Relaxed crystal structures

FeRh4Ga5 (P4/mmm), relaxed in r2SCAN:
{"group": "P4/mmm", "cell": {"a": 2.973, "c": 15.145}, "sites": [["Fe", "1a", 0, 0, 0], ["Rh", "2g", 0, 0, 0.1999], ["Rh", "2g", 0, 0, 0.4003], ["Ga", "1d", 0.5, 0.5, 0.5], ["Ga", "2h", 0.5, 0.5, 0.097], ["Ga", "2h", 0.5, 0.5, 0.2985]]}

FeCo4In5 (P4/mmm), relaxed in r2SCAN:
{"group": "P4/mmm", "cell": {"a": 3.074, "c": 16.467}, "sites": [["Fe", "1a", 0, 0, 0], ["Co", "2g", 0, 0, 0.2062], ["Co", "2g", 0, 0, 0.4021], ["In", "1d", 0.5, 0.5, 0.5], ["In", "2h", 0.5, 0.5, 0.1069], ["In", "2h", 0.5, 0.5, 0.3038]]}

FeRh4Al5 (P4/mmm), relaxed in r2SCAN:
{"group": "P4/mmm", "cell": {"a": 2.952, "c": 14.735}, "sites": [["Fe", "1a", 0, 0, 0], ["Rh", "2g", 0, 0, 0.1962], ["Rh", "2g", 0, 0, 0.3987], ["Al", "1d", 0.5, 0.5, 0.5], ["Al", "2h", 0.5, 0.5, 0.0898], ["Al", "2h", 0.5, 0.5, 0.295]]}

FeCo4Al5 (P4/mmm), relaxed in r2SCAN:
{"group": "P4/mmm", "cell": {"a": 2.806, "c": 14.613}, "sites": [["Fe", "1a", 0, 0, 0], ["Co", "2g", 0, 0, 0.2045], ["Co", "2g", 0, 0, 0.4015], ["Al", "1d", 0.5, 0.5, 0.5], ["Al", "2h", 0.5, 0.5, 0.1042], ["Al", "2h", 0.5, 0.5, 0.3023]]}
